Relaxed structures from a DFT study of Mn on Ga's site in GaAs (F-43m)

They can include metastable forms and reference structures, such as a clean host or a free molecule. Learned potentials proposed many of the starting structures, and made any amorphous part.

A periodic cell (As128Ga127Mn, charge -1, net moment 5 μB), relaxed in r2SCAN:
256
Lattice="-11.3358 11.3358 11.3358 11.3358 -11.3358 11.3358 11.3358 11.3358 -11.3358" pbc="T T T"
Ga 11.366 8.502 -8.502
Ga 8.501 11.367 -8.501
As 7.088 7.089 -7.089
As 12.754 7.07 -7.07
As 9.921 9.921 -7.098
As 7.069 12.755 -7.07
Ga 5.672 5.673 -5.672
Ga 11.34 5.66 -5.66
Ga 8.51 8.51 -5.678
Ga 5.66 11.341 -5.66
As 7.088 4.254 -4.254
As 4.254 7.089 -4.254
As 9.919 7.086 -4.254
As 7.086 9.92 -4.254
As 12.754 4.244 -4.243
As 4.243 12.754 -4.243
Ga 5.668 2.839 -2.838
Ga 11.336 2.829 -2.829
Ga 17.013 2.825 -2.825
Ga 2.838 5.668 -2.838
Ga 8.504 5.671 -2.837
Ga 14.172 5.664 -2.831
Ga 5.671 8.505 -2.837
Ga 11.337 8.502 -2.838
Ga 2.829 11.337 -2.829
Ga 8.502 11.338 -2.838
Ga 5.664 14.173 -2.831
Ga 2.825 17.014 -2.825
As 1.436 1.437 -1.436
As 7.08 1.417 -1.417
As 12.755 1.415 -1.414
As 18.433 1.415 -1.414
As 15.589 4.249 -1.415
As 4.265 4.266 -1.418
As 9.918 4.251 -1.417
As 1.416 7.081 -1.417
As 7.091 7.092 -1.418
As 12.752 7.085 -1.417
As 4.25 9.918 -1.417
As 9.921 9.921 -1.419
As 1.414 12.755 -1.414
As 7.085 12.753 -1.417
As 4.249 15.59 -1.416
As 1.414 18.434 -1.414
Mn -0.001 0 0
Ga 5.655 0 0
Ga 11.335 0 0
Ga 17.015 0 0
Ga 2.833 2.834 -0.031
Ga 8.497 2.833 -0.002
Ga 14.173 2.833 0.002
Ga -0.001 5.656 0
Ga 5.675 5.676 -0.004
Ga 11.335 5.668 0
Ga 2.833 8.498 -0.002
Ga 8.506 8.506 0
Ga -0.001 11.336 0
Ga 5.667 11.336 0
Ga 2.833 14.174 0.002
Ga 0 17.016 0
As 1.436 -1.436 1.437
As 7.08 -1.417 1.417
As 12.755 -1.415 1.415
As 18.433 -1.414 1.415
As -1.437 1.437 1.437
As 4.237 1.415 1.415
As 9.916 1.415 1.415
As 15.591 1.417 1.417
As 1.414 4.238 1.415
As 7.081 4.249 1.416
As 12.753 4.251 1.417
As -1.418 7.08 1.417
As 4.249 7.082 1.416
As 9.918 7.085 1.418
As 1.414 9.917 1.415
As 7.085 9.919 1.418
As -1.415 12.755 1.415
As 4.25 12.753 1.417
As 1.416 15.591 1.417
As -1.415 18.434 1.415
Ga 5.668 -2.838 2.839
Ga 11.336 -2.829 2.83
Ga 17.013 -2.825 2.826
Ga 2.834 -0.031 2.834
Ga 8.497 -0.002 2.834
Ga 14.173 0.002 2.834
Ga -0.032 2.834 2.835
Ga 5.657 2.825 2.826
Ga 11.334 2.83 2.83
Ga 17.003 2.838 2.839
Ga -2.839 5.668 2.839
Ga 2.825 5.658 2.826
Ga 8.498 5.665 2.831
Ga 14.166 5.671 2.837
Ga -0.003 8.498 2.834
Ga 5.664 8.499 2.831
Ga 11.333 8.503 2.838
Ga -2.83 11.337 2.83
Ga 2.829 11.335 2.83
Ga 8.502 11.334 2.838
Ga 0.002 14.174 2.834
Ga 5.671 14.167 2.837
Ga -2.826 17.014 2.826
Ga 2.838 17.004 2.839
As 12.754 -4.244 4.244
As 15.589 -1.416 4.25
As 1.414 1.414 4.238
As 7.081 1.416 4.25
As 4.246 4.247 4.247
As 9.917 4.244 4.244
As 1.415 7.082 4.25
As 7.081 7.082 4.247
As 4.243 9.918 4.244
As -4.244 12.754 4.244
As -1.416 15.59 4.25
As 7.088 -4.254 4.254
As 4.265 -1.419 4.266
As 9.918 -1.417 4.251
As 12.753 1.417 4.251
As -1.419 4.266 4.266
As 15.582 4.254 4.254
As -4.255 7.089 4.254
As 12.751 7.087 4.254
As -1.418 9.918 4.251
As 9.918 9.919 4.256
As 1.416 12.753 4.251
As 7.086 12.752 4.254
As 4.254 15.583 4.254
Ga 5.672 -5.673 5.673
Ga 11.34 -5.66 5.66
Ga 2.838 -2.838 5.668
Ga 8.504 -2.837 5.672
Ga 14.172 -2.831 5.665
Ga -0.001 0 5.656
Ga 5.675 -0.005 5.676
Ga 11.335 0 5.668
Ga -2.839 2.838 5.668
Ga 2.825 2.825 5.658
Ga 8.498 2.831 5.665
Ga 14.166 2.837 5.672
Ga -5.673 5.673 5.673
Ga -0.005 5.676 5.676
Ga 5.662 5.663 5.663
Ga 11.331 5.66 5.66
Ga -2.837 8.505 5.672
Ga 2.83 8.499 5.665
Ga 8.497 8.498 5.668
Ga -5.661 11.34 5.66
Ga -0.001 11.336 5.668
Ga 5.66 11.331 5.66
Ga -2.831 14.173 5.665
Ga 2.836 14.167 5.672
As 7.088 -7.089 7.089
As 12.754 -7.07 7.07
As 4.253 -4.254 7.089
As 9.919 -4.254 7.087
As 1.416 -1.417 7.081
As 7.091 -1.418 7.092
As 12.752 -1.417 7.085
As -1.418 1.417 7.081
As 4.249 1.416 7.082
As 9.918 1.418 7.085
As 1.415 4.249 7.082
As 7.081 4.247 7.082
As -4.255 4.254 7.089
As 12.751 4.254 7.087
As -7.09 7.089 7.089
As -1.419 7.092 7.092
As 4.247 7.082 7.082
As 9.917 7.07 7.071
As -4.255 9.92 7.087
As 1.417 9.919 7.085
As 7.07 9.917 7.071
As -7.071 12.755 7.07
As -1.418 12.753 7.085
As 4.254 12.752 7.087
Ga 11.367 -8.501 8.502
Ga 8.51 -5.678 8.511
Ga 5.671 -2.837 8.505
Ga 11.337 -2.838 8.503
Ga 2.833 -0.002 8.498
Ga 8.506 -0.001 8.507
Ga -0.003 2.833 8.498
Ga 5.664 2.831 8.499
Ga 11.333 2.838 8.503
Ga -2.837 5.671 8.505
Ga 2.83 5.664 8.499
Ga 8.497 5.668 8.498
Ga -5.679 8.511 8.511
Ga -0.001 8.506 8.507
Ga 5.667 8.497 8.498
Ga 11.304 8.502 8.502
Ga -2.839 11.338 8.503
Ga 2.837 11.334 8.503
Ga 8.501 11.305 8.502
Ga -8.502 11.367 8.502
As 9.921 -7.098 9.922
As 7.086 -4.254 9.92
As 4.25 -1.417 9.919
As 9.92 -1.419 9.921
As 1.414 1.415 9.917
As 7.084 1.418 9.919
As 4.243 4.244 9.918
As -1.418 4.251 9.919
As 9.918 4.256 9.919
As -4.255 7.087 9.92
As 1.417 7.085 9.919
As 7.07 7.07 9.918
As -7.099 9.922 9.922
As -1.42 9.921 9.921
As 4.255 9.919 9.919
As 9.899 9.9 9.9
Ga 5.659 -5.66 11.341
Ga 2.829 -2.83 11.337
Ga 8.502 -2.838 11.338
Ga -0.001 0 11.336
Ga 5.667 0 11.336
Ga -2.83 2.83 11.337
Ga 2.829 2.83 11.335
Ga 8.502 2.838 11.334
Ga -5.661 5.66 11.341
Ga -0.001 5.668 11.336
Ga 5.66 5.66 11.331
Ga -2.839 8.503 11.338
Ga 2.837 8.503 11.334
Ga 8.501 8.502 11.305
Ga 8.501 -8.502 11.367
Ga -8.502 8.502 11.367
As 7.069 -7.07 12.755
As 4.243 -4.244 12.754
As 1.414 -1.415 12.756
As 7.084 -1.418 12.753
As -1.415 1.415 12.756
As 4.25 1.417 12.754
As -4.244 4.244 12.754
As 1.416 4.251 12.754
As 7.086 4.254 12.752
As -7.071 7.07 12.755
As -1.418 7.085 12.753
As 4.254 7.087 12.752
Ga 5.664 -2.831 14.173
Ga 2.833 0.002 14.174
Ga 0.001 2.833 14.174
Ga 5.671 2.837 14.167
Ga -2.831 5.665 14.173
Ga 2.836 5.671 14.167
As 4.249 -1.416 15.59
As 1.416 1.417 15.592
As -1.416 4.249 15.59
As 4.254 4.254 15.583
Ga 2.825 -2.825 17.014
Ga -0.001 0 17.016
Ga -2.826 2.825 17.014
Ga 2.838 2.839 17.004
As 1.414 -1.414 18.434
As -1.415 1.415 18.434
